Relaxed structures from a DFT study of these cases:
- WF6 adsorbed on a full inhibitor layer of aniline (bound by aniline + OH* → C6H6N* + H2O; 4.5 per nm²) on amorphous Al2O3 with 7.2 OH per nm²
- the reaction [C6H6N]* + WF6 → F* + [C6H6N]WF5 at a full inhibitor layer of aniline (bound by aniline + OH* → C6H6N* + H2O; 4.5 per nm²) on amorphous Al2O3 with 7.2 OH per nm²
- the reaction WF6 → WF5* + F* at a full inhibitor layer of aniline (bound by aniline + OH* → C6H6N* + H2O; 4.5 per nm²) on amorphous Al2O3 with 7.2 OH per nm²
- the reaction O-H* + WF6 → O-WF5* + HF at a full inhibitor layer of aniline (bound by aniline + OH* → C6H6N* + H2O; 4.5 per nm²) on amorphous Al2O3 with 7.2 OH per nm²
- WF6 adsorbed on a full inhibitor layer of aniline (bound by aniline + OH* → C6H6N* + H2O; 4.5 per nm²), less one molecule per cell, on amorphous Al2O3 with 7.2 OH per nm²
- the reaction [C6H6N]* + WF6 → F* + [C6H6N]WF5 at a full inhibitor layer of aniline (bound by aniline + OH* → C6H6N* + H2O; 4.5 per nm²), less one molecule per cell, on amorphous Al2O3 with 7.2 OH per nm²
- the reaction O-H* + WF6 → O-WF5* + HF at a full inhibitor layer of aniline (bound by aniline + OH* → C6H6N* + H2O; 4.5 per nm²), less one molecule per cell, on amorphous Al2O3 with 7.2 OH per nm²
- the reaction WF6 → WF5* + F* at a full inhibitor layer of aniline (bound by aniline + OH* → C6H6N* + H2O; 4.5 per nm²), less one molecule per cell, on amorphous Al2O3 with 7.2 OH per nm²

They can include metastable forms and reference structures, such as a clean host or a free molecule. Learned potentials proposed many of the starting structures, and made any amorphous part.

A slab (Al36C30F6H39N5O56W), relaxed in r2SCAN+rVV10 with the first 52 atoms held:
173
Lattice="10.3634 0 0 -0.0736 10.699 0 0 0 32.5" pbc="T T F"
H 0.559 4.656 6
H 9.607 0.713 6.199
H 5.632 10.403 6.731
O 0.467 5.129 6.829
O 9.748 10.666 6.761
H 9.216 6.821 7.071
O 5.081 10.394 7.52
H 5.85 3.325 7.611
H 1.074 0.032 7.696
O 8.667 6.339 7.703
O 9.895 2.857 7.856
O 7.309 9.059 7.923
O 7.394 1.112 8.008
O 5.21 2.731 8.013
O 2.407 3.369 8.13
Al 9.449 4.684 8.081
Al 1.776 5.05 8.104
O 2.843 6.349 8.106
Al 8.641 10.293 8.097
O 1.708 0.529 8.281
Al 1.059 2.227 8.485
Al 5.694 1.061 8.626
O 7.882 4.029 8.639
O 9.609 8.793 8.656
Al 8.473 2.212 8.85
Al 5.698 9.097 8.78
Al 8.071 7.672 8.858
O 3.776 9.044 9.201
Al 3.864 3.176 9.336
O 0.419 4.942 9.326
O 9.387 0.712 9.424
Al 3.141 7.388 9.432
O 4.031 1.361 9.509
O 6.329 7.542 9.528
Al 2.936 10.63 9.5
O 5.972 10.427 9.972
Al 6.879 4.149 10.114
O 0.801 2.328 10.245
O 5.134 4.168 10.174
Al 10.305 8.272 10.16
O 1.593 7.613 10.329
O 9.011 7.104 10.36
O 7.605 2.534 10.503
O 2.728 4.054 10.619
Al 0.226 0.58 10.739
O 4.096 6.629 10.674
Al 0.954 4.024 10.781
O 1.936 10.629 10.955
O 7.274 5.504 11.122
Al 5.875 6.843 11.183
O 9.971 9.604 11.252
Al 4.009 4.947 11.604
Al 5.868 10.11 11.639
Al 8.895 5.932 11.712
O 10.071 4.551 11.957
Al 7.998 1.805 12.089
Al 1.993 7.285 12.082
O 9.722 1.315 12.207
O 6.367 8.457 12.214
O 4.379 10.553 12.509
O 6.871 0.53 12.592
O 2.493 5.663 12.566
O 5.243 5.956 12.614
O 0.284 7.428 12.663
Al 2.54 10.397 12.685
O 4.471 3.583 12.781
Al 10.095 9.125 12.903
O 7.573 3.111 13.15
O 2.743 8.545 13.071
O 2.311 1.421 13.324
O 8.634 5.926 13.518
O 0.871 10.241 13.532
Al 0.357 1.224 13.728
Al 5.989 3.377 13.747
Al 3.51 2.54 13.804
Al 9.736 4.347 13.828
Al 7.092 8.549 13.901
Al 5.4 0.234 14.029
O 8.839 8.578 13.975
Al 2.283 5.409 14.297
Al 5.161 6.175 14.312
O 0.265 2.89 14.371
O 5.085 1.918 14.489
O 0.583 5.518 14.538
Al 9.966 7.036 14.473
H 1.643 3.362 14.83
O 2.61 3.732 14.79
O 6.51 7.167 14.794
O 6.667 10.031 14.847
O 6.029 4.726 14.91
O 3.519 6.58 14.87
O 3.981 9.915 14.923
O 9.386 0.891 14.962
Al 2.875 8.336 14.952
Al 7.652 5.604 15.099
O 1.023 8.046 15.164
O 8.659 4.13 15.308
Al 8.096 0.052 15.817
Al 9.296 2.544 15.816
H 4.068 9.942 15.895
H 6.773 2.124 15.979
H 2.007 1.592 16.095
N 8.877 6.721 16.087
H 0.943 8.09 16.129
H 8.486 7.638 16.327
N 7.523 1.735 16.548
N 2.947 8.572 16.857
H 1.061 6.233 17.023
H 4.754 6.581 17.018
N 8.747 9.607 17.03
H 9.759 9.672 17.07
H 4.01 0.677 17.192
C 2.018 1.464 17.172
H 2.423 9.391 17.164
C 9.296 6.143 17.348
N 10.25 2.623 17.373
H 5.336 3.032 17.366
H 6.172 9.336 17.616
C 0.264 5.977 17.709
C 3.136 0.921 17.788
C 0.938 1.954 17.938
C 7.13 1.973 17.907
C 4.249 6.81 17.947
H 7.257 5.917 17.98
C 3.292 7.839 17.98
H 9.714 3.088 18.1
C 5.953 2.668 18.184
C 8.3 5.759 18.246
C 8.226 9.235 18.269
C 6.841 9.159 18.457
H 8.817 0.966 18.773
C 7.908 1.514 18.971
H 5.382 5.378 19.048
C 0.594 5.451 18.955
C 4.613 6.138 19.102
C 3.192 0.739 19.165
H 1.637 5.325 19.217
C 2.71 8.132 19.23
H 10.139 9.004 19.22
C 1.007 1.753 19.335
H 1.971 8.924 19.286
C 9.063 8.964 19.358
C 5.546 2.867 19.499
C 8.622 5.234 19.487
H 4.072 0.313 19.629
H 4.605 3.365 19.689
C 6.316 8.875 19.707
C 9.959 5.085 19.847
H 5.242 8.838 19.833
C 2.097 1.138 19.925
H 0.182 2.099 19.949
H 7.832 4.943 20.169
C 7.507 1.733 20.28
C 4.042 6.451 20.33
C 3.08 7.456 20.381
C 6.321 2.405 20.554
C 8.531 8.658 20.6
H 10.215 4.675 20.817
C 7.152 8.622 20.788
H 2.103 0.982 20.997
H 8.119 1.349 21.088
F 2.68 3.856 21.14
H 4.37 5.947 21.229
H 2.615 7.72 21.324
H 9.2 8.447 21.426
H 5.997 2.555 21.578
H 6.734 8.392 21.76
F 0.747 3.071 22.677
F 1.739 5.487 22.922
F 3.142 2.079 23.004
W 2.429 3.779 22.963
F 4.122 4.467 23.222
F 2.153 3.709 24.785

A slab (Al36C30F6H39N5O56W), relaxed in r2SCAN+rVV10 with the first 52 atoms held:
173
Lattice="10.3634 0 0 -0.0736 10.699 0 0 0 32.5" pbc="T T F"
H 0.559 4.656 6
H 9.607 0.713 6.199
H 5.632 10.403 6.731
O 0.467 5.129 6.829
O 9.748 10.666 6.761
H 9.216 6.821 7.071
O 5.081 10.394 7.52
H 5.85 3.325 7.611
H 1.074 0.032 7.696
O 8.667 6.339 7.703
O 9.895 2.857 7.856
O 7.309 9.059 7.923
O 7.394 1.112 8.008
O 5.21 2.731 8.013
O 2.407 3.369 8.13
Al 9.449 4.684 8.081
Al 1.776 5.05 8.104
O 2.843 6.349 8.106
Al 8.641 10.293 8.097
O 1.708 0.529 8.281
Al 1.059 2.227 8.485
Al 5.694 1.061 8.626
O 7.882 4.029 8.639
O 9.609 8.793 8.656
Al 8.473 2.212 8.85
Al 5.698 9.097 8.78
Al 8.071 7.672 8.858
O 3.776 9.044 9.201
Al 3.864 3.176 9.336
O 0.419 4.942 9.326
O 9.387 0.712 9.424
Al 3.141 7.388 9.432
O 4.031 1.361 9.509
O 6.329 7.542 9.528
Al 2.936 10.63 9.5
O 5.972 10.427 9.972
Al 6.879 4.149 10.114
O 0.801 2.328 10.245
O 5.134 4.168 10.174
Al 10.305 8.272 10.16
O 1.593 7.613 10.329
O 9.011 7.104 10.36
O 7.605 2.534 10.503
O 2.728 4.054 10.619
Al 0.226 0.58 10.739
O 4.096 6.629 10.674
Al 0.954 4.024 10.781
O 1.936 10.629 10.955
O 7.274 5.504 11.122
Al 5.875 6.843 11.183
O 9.971 9.604 11.252
Al 4.009 4.947 11.604
Al 5.866 10.109 11.638
Al 8.896 5.933 11.712
O 10.071 4.551 11.955
Al 7.997 1.805 12.089
Al 1.991 7.283 12.081
O 9.72 1.312 12.208
O 6.367 8.46 12.218
O 4.38 10.56 12.505
O 6.871 0.53 12.593
O 2.493 5.663 12.568
O 5.243 5.956 12.614
O 0.282 7.423 12.66
Al 2.543 10.397 12.682
O 4.47 3.583 12.787
Al 10.098 9.121 12.903
O 7.572 3.111 13.149
O 2.741 8.546 13.064
O 2.316 1.418 13.333
O 8.633 5.922 13.516
O 0.874 10.239 13.53
Al 0.361 1.222 13.725
Al 3.514 2.539 13.816
Al 5.99 3.376 13.753
Al 9.734 4.345 13.824
Al 7.094 8.557 13.908
Al 5.414 0.239 14.025
O 8.842 8.575 13.976
Al 2.281 5.409 14.299
Al 5.16 6.181 14.311
O 0.265 2.89 14.358
O 5.092 1.919 14.496
O 0.58 5.515 14.54
Al 9.963 7.031 14.476
O 2.616 3.735 14.8
O 6.508 7.173 14.793
H 1.657 3.363 14.85
O 6.027 4.729 14.913
O 3.517 6.583 14.872
Al 2.874 8.34 14.945
O 4.016 9.893 14.91
O 6.684 10.047 14.854
O 9.408 0.886 14.981
Al 7.649 5.599 15.095
O 1.021 8.039 15.157
O 8.66 4.124 15.308
Al 8.112 0.056 15.835
Al 9.328 2.549 15.816
H 4.121 9.882 15.882
H 1.971 1.412 16.037
H 6.807 2.157 16.113
N 8.864 6.715 16.083
H 0.948 8.115 16.12
H 8.47 7.635 16.315
N 7.587 1.739 16.618
N 2.937 8.626 16.841
H 1.035 6.267 17.044
N 8.722 9.578 17.039
H 4.052 0.629 17.092
C 2.085 1.479 17.116
H 4.526 6.467 17.083
H 2.459 9.484 17.113
H 9.735 9.594 17.095
N 10.34 2.687 17.336
C 9.269 6.15 17.351
H 6.128 9.42 17.585
C 3.247 1.009 17.712
H 5.507 3.065 17.653
C 0.236 6.016 17.73
C 1.082 2.106 17.889
C 7.316 1.957 18.01
H 7.224 5.885 17.966
C 4.052 6.785 18.003
C 3.204 7.903 17.996
H 9.841 3.208 18.051
C 8.269 5.759 18.243
C 8.165 9.193 18.259
C 6.192 2.679 18.405
C 6.775 9.18 18.427
H 9.057 0.902 18.707
C 8.177 1.46 18.992
C 0.562 5.538 18.995
C 3.432 1.054 19.088
H 5.025 5.276 19.148
C 4.335 6.11 19.181
C 2.65 8.298 19.23
H 10.05 8.812 19.223
C 1.291 2.149 19.288
H 1.604 5.443 19.272
C 8.972 8.836 19.345
H 2.004 9.171 19.259
H 4.34 0.671 19.534
C 8.59 5.279 19.503
C 6.217 8.869 19.658
C 5.916 2.867 19.755
H 5.141 8.881 19.77
C 2.437 1.635 19.866
H 0.531 2.612 19.906
C 9.924 5.18 19.887
H 5.01 3.386 20.044
H 7.799 4.99 20.183
C 7.898 1.658 20.335
C 3.781 6.51 20.392
C 2.935 7.615 20.401
C 8.405 8.504 20.565
C 6.763 2.357 20.728
C 7.025 8.531 20.737
H 2.567 1.701 20.94
H 10.179 4.816 20.876
H 8.566 1.239 21.077
H 4.015 5.981 21.308
H 2.489 7.951 21.331
F 0.659 10.136 21.281
H 9.05 8.209 21.385
H 6.582 8.281 21.693
H 6.538 2.493 21.779
F 0.527 1.682 22.574
F 2.552 0.096 23.013
F 9.178 10.442 23.119
W 0.646 10.61 23.061
F 0.818 8.831 23.516
F 0.738 0.382 24.843

A slab (Al36C30F6H39N5O56W), relaxed in r2SCAN+rVV10 with the first 52 atoms held:
173
Lattice="10.3634 0 0 -0.0736 10.699 0 0 0 32.5" pbc="T T F"
H 0.559 4.656 6
H 9.607 0.713 6.199
H 5.632 10.403 6.731
O 0.467 5.129 6.829
O 9.748 10.666 6.761
H 9.216 6.821 7.071
O 5.081 10.394 7.52
H 5.85 3.325 7.611
H 1.074 0.032 7.696
O 8.667 6.339 7.703
O 9.895 2.857 7.856
O 7.309 9.059 7.923
O 7.394 1.112 8.008
O 5.21 2.731 8.013
O 2.407 3.369 8.13
Al 9.449 4.684 8.081
Al 1.776 5.05 8.104
O 2.843 6.349 8.106
Al 8.641 10.293 8.097
O 1.708 0.529 8.281
Al 1.059 2.227 8.485
Al 5.694 1.061 8.626
O 7.882 4.029 8.639
O 9.609 8.793 8.656
Al 8.473 2.212 8.85
Al 5.698 9.097 8.78
Al 8.071 7.672 8.858
O 3.776 9.044 9.201
Al 3.864 3.176 9.336
O 0.419 4.942 9.326
O 9.387 0.712 9.424
Al 3.141 7.388 9.432
O 4.031 1.361 9.509
O 6.329 7.542 9.528
Al 2.936 10.63 9.5
O 5.972 10.427 9.972
Al 6.879 4.149 10.114
O 0.801 2.328 10.245
O 5.134 4.168 10.174
Al 10.305 8.272 10.16
O 1.593 7.613 10.329
O 9.011 7.104 10.36
O 7.605 2.534 10.503
O 2.728 4.054 10.619
Al 0.226 0.58 10.739
O 4.096 6.629 10.674
Al 0.954 4.024 10.781
O 1.936 10.629 10.955
O 7.274 5.504 11.122
Al 5.875 6.843 11.183
O 9.971 9.604 11.252
Al 4.009 4.947 11.604
Al 5.867 10.11 11.639
Al 8.895 5.932 11.712
O 10.07 4.551 11.955
Al 7.997 1.806 12.09
Al 1.992 7.285 12.082
O 9.721 1.315 12.206
O 6.367 8.458 12.215
O 4.38 10.558 12.505
O 6.871 0.53 12.592
O 2.492 5.663 12.566
O 5.242 5.957 12.614
O 0.282 7.426 12.661
Al 2.541 10.399 12.683
O 4.47 3.584 12.783
Al 10.096 9.124 12.904
O 7.57 3.113 13.147
O 2.742 8.547 13.067
O 2.313 1.422 13.325
O 8.633 5.924 13.517
O 0.871 10.242 13.531
Al 0.356 1.224 13.727
Al 3.511 2.541 13.809
Al 5.988 3.377 13.75
Al 9.736 4.346 13.826
Al 7.092 8.553 13.903
Al 5.403 0.237 14.027
O 8.839 8.577 13.974
Al 2.28 5.411 14.298
Al 5.159 6.179 14.312
O 0.266 2.89 14.366
O 5.087 1.92 14.491
O 0.58 5.518 14.538
Al 9.963 7.034 14.474
H 1.648 3.362 14.839
O 2.611 3.735 14.792
O 6.509 7.17 14.793
O 6.672 10.038 14.849
O 6.026 4.728 14.911
O 3.517 6.583 14.869
Al 2.876 8.341 14.948
O 3.995 9.91 14.914
O 9.388 0.891 14.968
Al 7.65 5.6 15.096
O 1.023 8.045 15.158
O 8.657 4.124 15.304
Al 8.096 0.058 15.823
Al 9.314 2.546 15.819
H 4.093 9.919 15.886
H 2.02 1.533 16.064
H 6.779 2.148 16.06
N 8.87 6.714 16.085
H 0.943 8.118 16.121
H 8.473 7.628 16.327
N 7.546 1.737 16.589
N 2.954 8.607 16.847
H 1.053 6.285 17.032
N 8.735 9.594 17.03
C 2.067 1.478 17.148
H 4.6 6.483 17.076
H 2.472 9.458 17.133
H 9.747 9.655 17.077
H 4.06 0.689 17.152
C 9.29 6.131 17.341
N 10.295 2.637 17.355
H 5.417 3.044 17.548
H 6.157 9.281 17.596
C 0.26 6 17.71
C 3.208 0.973 17.761
C 1.009 2.006 17.916
C 7.218 1.943 17.97
H 7.252 5.815 17.953
C 4.103 6.771 17.993
C 3.23 7.871 17.992
H 9.77 3.114 18.083
C 8.3 5.697 18.223
C 6.069 2.649 18.324
C 8.211 9.192 18.255
C 6.824 9.097 18.436
H 8.942 0.908 18.727
C 8.041 1.446 18.983
C 0.597 5.476 18.953
C 3.309 0.873 19.142
H 5.093 5.266 19.133
H 1.642 5.381 19.221
C 4.382 6.083 19.164
C 2.658 8.238 19.226
H 10.125 8.951 19.206
C 1.127 1.891 19.32
C 9.048 8.905 19.342
H 1.999 9.099 19.259
C 8.632 5.165 19.459
H 4.202 0.469 19.6
C 5.726 2.808 19.662
C 6.298 8.783 19.679
C 9.969 5.065 19.833
H 5.224 8.734 19.804
C 2.244 1.328 19.913
H 0.318 2.27 19.935
H 4.802 3.312 19.918
H 7.846 4.822 20.118
C 7.698 1.616 20.315
C 3.801 6.449 20.373
C 2.939 7.542 20.39
C 8.516 8.577 20.576
C 6.534 2.289 20.665
H 10.234 4.657 20.801
C 7.136 8.526 20.758
H 2.29 1.255 20.995
H 8.341 1.197 21.081
H 4.027 5.906 21.281
H 2.477 7.857 21.32
H 9.182 8.361 21.402
H 6.249 2.392 21.705
H 6.716 8.291 21.728
F 6.433 5.379 21.934
F 8.509 4.003 22.701
F 8.456 6.573 23.074
W 7.346 5.175 23.525
F 6.239 3.766 23.967
F 6.182 6.35 24.331
F 8.25 4.956 25.116

A slab (Al36C30F5H38N5O56W), relaxed in r2SCAN+rVV10 with the first 52 atoms held:
171
Lattice="10.3634 0 0 -0.0736 10.699 0 0 0 32.5" pbc="T T F"
H 0.559 4.656 6
H 9.607 0.713 6.199
H 5.632 10.403 6.731
O 0.467 5.129 6.829
O 9.748 10.666 6.761
H 9.216 6.821 7.071
O 5.081 10.394 7.52
H 5.85 3.325 7.611
H 1.074 0.032 7.696
O 8.667 6.339 7.703
O 9.895 2.857 7.856
O 7.309 9.059 7.923
O 7.394 1.112 8.008
O 5.21 2.731 8.013
O 2.407 3.369 8.13
Al 9.449 4.684 8.081
Al 1.776 5.05 8.104
O 2.843 6.349 8.106
Al 8.641 10.293 8.097
O 1.708 0.529 8.281
Al 1.059 2.227 8.485
Al 5.694 1.061 8.626
O 7.882 4.029 8.639
O 9.609 8.793 8.656
Al 8.473 2.212 8.85
Al 5.698 9.097 8.78
Al 8.071 7.672 8.858
O 3.776 9.044 9.201
Al 3.864 3.176 9.336
O 0.419 4.942 9.326
O 9.387 0.712 9.424
Al 3.141 7.388 9.432
O 4.031 1.361 9.509
O 6.329 7.542 9.528
Al 2.936 10.63 9.5
O 5.972 10.427 9.972
Al 6.879 4.149 10.114
O 0.801 2.328 10.245
O 5.134 4.168 10.174
Al 10.305 8.272 10.16
O 1.593 7.613 10.329
O 9.011 7.104 10.36
O 7.605 2.534 10.503
O 2.728 4.054 10.619
Al 0.226 0.58 10.739
O 4.096 6.629 10.674
Al 0.954 4.024 10.781
O 1.936 10.629 10.955
O 7.274 5.504 11.122
Al 5.875 6.843 11.183
O 9.971 9.604 11.252
Al 4.009 4.947 11.604
Al 5.879 10.117 11.637
Al 8.887 5.938 11.696
O 10.051 4.563 11.92
Al 8.018 1.812 12.087
Al 2.023 7.248 12.112
O 9.725 1.28 12.218
O 6.39 8.475 12.226
O 4.395 10.57 12.509
O 6.874 0.553 12.579
O 5.256 5.958 12.607
O 4.517 3.556 12.724
O 2.529 5.633 12.667
O 0.31 7.456 12.671
Al 2.56 10.393 12.657
Al 10.13 9.152 12.905
O 2.777 8.549 13.063
O 2.302 1.462 13.167
O 7.615 3.107 13.179
O 8.629 5.95 13.498
O 0.92 10.248 13.551
Al 0.433 1.249 13.703
Al 3.528 2.51 13.709
Al 6.007 3.383 13.734
Al 9.733 4.361 13.772
Al 7.127 8.589 13.912
Al 5.439 0.263 14.016
O 8.881 8.613 14.003
O 0.201 2.899 14.273
Al 5.184 6.194 14.301
Al 10.003 7.051 14.45
O 5.096 1.932 14.478
Al 2.282 5.402 14.477
O 0.558 5.528 14.454
O 6.535 7.197 14.786
O 6.73 10.108 14.836
O 2.841 3.707 14.855
O 6.086 4.747 14.871
O 3.574 6.632 14.883
O 4.036 9.934 14.929
Al 2.941 8.361 14.951
O 9.528 0.864 15.073
Al 7.683 5.625 15.066
O 1.09 8.032 15.178
O 8.716 4.167 15.345
Al 9.464 2.6 15.748
F 2.192 1.634 15.849
Al 8.152 0.083 15.854
H 4.116 9.997 15.9
N 8.888 6.76 16.08
H 1.021 8.064 16.141
H 7.115 2.32 16.159
H 8.439 7.668 16.263
F 1.949 5.108 16.465
N 7.813 1.814 16.709
W 2.607 3.257 16.76
F 4.222 4.197 16.803
H 0.603 0.297 16.877
H 4.994 6.793 16.913
N 3.023 8.614 16.903
N 8.341 9.491 17.123
N 0.481 2.957 17.191
H 2.462 9.39 17.251
H 5.837 10.371 17.29
C 9.21 6.261 17.392
H 9.278 9.197 17.363
H 5.768 3.253 17.468
H 0.896 6.96 17.545
F 3.627 1.969 17.635
H 0.196 3.842 17.622
H 7.268 5.374 17.603
C 0.622 0.606 17.914
C 4.491 6.912 17.862
C 0.055 6.498 18.046
C 3.47 7.865 17.984
C 7.393 2.023 18.072
C 8.215 5.58 18.096
C 0.577 1.962 18.239
C 7.491 9.347 18.222
C 6.201 9.895 18.196
C 6.26 2.789 18.308
F 2.462 3.951 18.488
H 0.535 9.308 18.673
H 5.654 5.4 18.798
C 4.887 6.144 18.94
C 0.567 10.361 18.927
H 8.869 0.782 19.012
C 8.033 1.441 19.162
C 2.95 8.05 19.281
C 5.417 9.923 19.333
H 4.451 10.412 19.295
C 8.38 5.196 19.417
C 0.236 6.098 19.369
H 8.896 8.263 19.442
C 7.921 8.735 19.407
H 2.23 8.834 19.447
C 0.611 2.346 19.582
C 5.732 2.927 19.585
H 4.812 3.483 19.717
H 0.573 3.396 19.831
H 1.195 6.276 19.836
H 7.58 4.68 19.932
C 9.576 5.474 20.066
C 4.32 6.3 20.2
C 0.673 0.041 20.262
C 7.54 1.623 20.445
C 3.36 7.286 20.361
C 7.116 8.739 20.536
C 5.871 9.353 20.517
C 0.673 1.393 20.583
C 6.379 2.352 20.669
H 4.648 5.689 21.033
H 0.614 9.986 21.04
H 9.715 5.179 21.1
H 8.05 1.138 21.27
H 2.925 7.477 21.337
H 7.474 8.259 21.441
H 5.25 9.367 21.404
H 0.691 1.71 21.618
H 5.974 2.451 21.669

A slab (Al36C30F6H39N5O56W), relaxed in r2SCAN+rVV10 with the first 52 atoms held:
173
Lattice="10.3634 0 0 -0.0736 10.699 0 0 0 32.5" pbc="T T F"
H 0.559 4.656 6
H 9.607 0.713 6.199
H 5.632 10.403 6.731
O 0.467 5.129 6.829
O 9.748 10.666 6.761
H 9.216 6.821 7.071
O 5.081 10.394 7.52
H 5.85 3.325 7.611
H 1.074 0.032 7.696
O 8.667 6.339 7.703
O 9.895 2.857 7.856
O 7.309 9.059 7.923
O 7.394 1.112 8.008
O 5.21 2.731 8.013
O 2.407 3.369 8.13
Al 9.449 4.684 8.081
Al 1.776 5.05 8.104
O 2.843 6.349 8.106
Al 8.641 10.293 8.097
O 1.708 0.529 8.281
Al 1.059 2.227 8.485
Al 5.694 1.061 8.626
O 7.882 4.029 8.639
O 9.609 8.793 8.656
Al 8.473 2.212 8.85
Al 5.698 9.097 8.78
Al 8.071 7.672 8.858
O 3.776 9.044 9.201
Al 3.864 3.176 9.336
O 0.419 4.942 9.326
O 9.387 0.712 9.424
Al 3.141 7.388 9.432
O 4.031 1.361 9.509
O 6.329 7.542 9.528
Al 2.936 10.63 9.5
O 5.972 10.427 9.972
Al 6.879 4.149 10.114
O 0.801 2.328 10.245
O 5.134 4.168 10.174
Al 10.305 8.272 10.16
O 1.593 7.613 10.329
O 9.011 7.104 10.36
O 7.605 2.534 10.503
O 2.728 4.054 10.619
Al 0.226 0.58 10.739
O 4.096 6.629 10.674
Al 0.954 4.024 10.781
O 1.936 10.629 10.955
O 7.274 5.504 11.122
Al 5.875 6.843 11.183
O 9.971 9.604 11.252
Al 4.009 4.947 11.604
Al 5.903 10.108 11.625
Al 8.889 5.954 11.683
O 9.994 4.572 11.844
Al 8.062 1.782 12.044
Al 2.023 7.246 12.066
O 9.725 1.208 12.242
O 6.429 8.487 12.199
O 4.427 10.561 12.49
O 6.896 0.566 12.562
O 2.469 5.612 12.572
O 0.3 7.393 12.632
Al 2.59 10.409 12.639
O 4.571 3.493 12.657
O 5.192 5.992 12.701
Al 10.159 9.096 12.897
O 2.709 8.599 12.994
O 7.808 3.128 13.132
O 2.389 1.394 13.292
O 8.627 5.903 13.497
Al 6.118 3.361 13.592
O 0.889 10.232 13.604
Al 0.424 1.204 13.723
Al 3.641 2.483 13.743
O 0.44 2.971 13.727
Al 9.572 4.273 13.678
Al 7.151 8.551 13.884
Al 5.516 0.234 13.987
O 8.897 8.566 13.968
H 1.219 3.317 14.177
Al 2.268 5.458 14.341
O 5.241 1.914 14.412
Al 9.982 6.955 14.423
O 0.538 5.413 14.453
Al 5.153 6.141 14.579
O 6.215 4.638 14.732
O 6.59 7.174 14.743
O 2.88 3.774 14.784
O 3.433 6.734 14.763
O 6.84 10.114 14.829
Al 2.846 8.411 14.86
O 4.168 9.834 14.871
Al 7.663 5.61 15.062
O 1.013 7.955 15.105
O 9.594 1.168 15.229
O 8.767 4.107 15.36
H 4.188 9.919 15.841
Al 8.201 0.161 15.852
F 2.766 1.615 15.901
H 0.878 8.171 16.035
H 6.833 2.226 16.11
N 8.853 6.734 16.068
F 0.782 3.25 16.17
H 8.39 7.638 16.173
Al 9.258 2.693 16.252
F 5.086 5.907 16.385
F 2.258 5.178 16.534
N 7.529 1.795 16.724
N 2.675 9.031 16.744
H 2.196 9.93 16.747
F 4.444 3.056 16.76
W 2.649 3.338 16.764
N 8.756 9.654 17.073
H 9.757 9.571 17.203
H 1.229 1.159 17.302
H 0.878 6.486 17.32
H 6.124 9.384 17.283
C 9.112 6.322 17.419
H 6.167 3.96 17.478
H 3.965 6.839 17.573
H 7.013 6.136 17.858
C 0.031 6.268 17.947
C 2.668 8.51 18.021
C 1.578 1.814 18.093
C 7.106 2.115 18.068
N 9.761 2.833 18.133
C 6.662 9.241 18.217
C 8.064 9.266 18.217
H 3.473 0.753 18.343
C 6.377 3.282 18.294
C 8.023 6.055 18.256
C 3.408 7.356 18.348
F 2.9 4.065 18.449
H 9.113 3.36 18.716
C 2.726 1.356 18.847
C 0.488 2.503 18.791
H 1.309 9.974 18.833
H 8.201 0.559 19.061
C 1.957 9.137 19.066
C 7.524 1.386 19.179
C 0.234 5.951 19.285
C 8.731 9.007 19.423
H 9.814 8.971 19.431
H 4.884 9.13 19.394
C 5.964 9.08 19.404
C 5.918 3.596 19.567
C 8.224 5.774 19.599
H 5.313 4.484 19.693
H 1.243 5.915 19.67
C 3.504 6.944 19.667
H 4.111 6.076 19.894
C 9.512 5.721 20.119
C 2.87 1.694 20.156
C 0.673 2.771 20.181
H 7.372 5.621 20.247
C 2.079 8.724 20.383
C 7.112 1.731 20.459
C 8.022 8.799 20.594
C 6.631 8.857 20.602
H 3.749 1.384 20.706
C 6.269 2.817 20.661
H 10.233 3.256 20.719
C 2.875 7.63 20.704
C 1.821 2.39 20.816
H 9.665 5.526 21.175
H 1.534 9.254 21.157
H 7.451 1.127 21.293
H 8.567 8.595 21.51
H 6.073 8.722 21.521
H 5.921 3.073 21.655
H 2.981 7.303 21.732
H 1.926 2.601 21.875
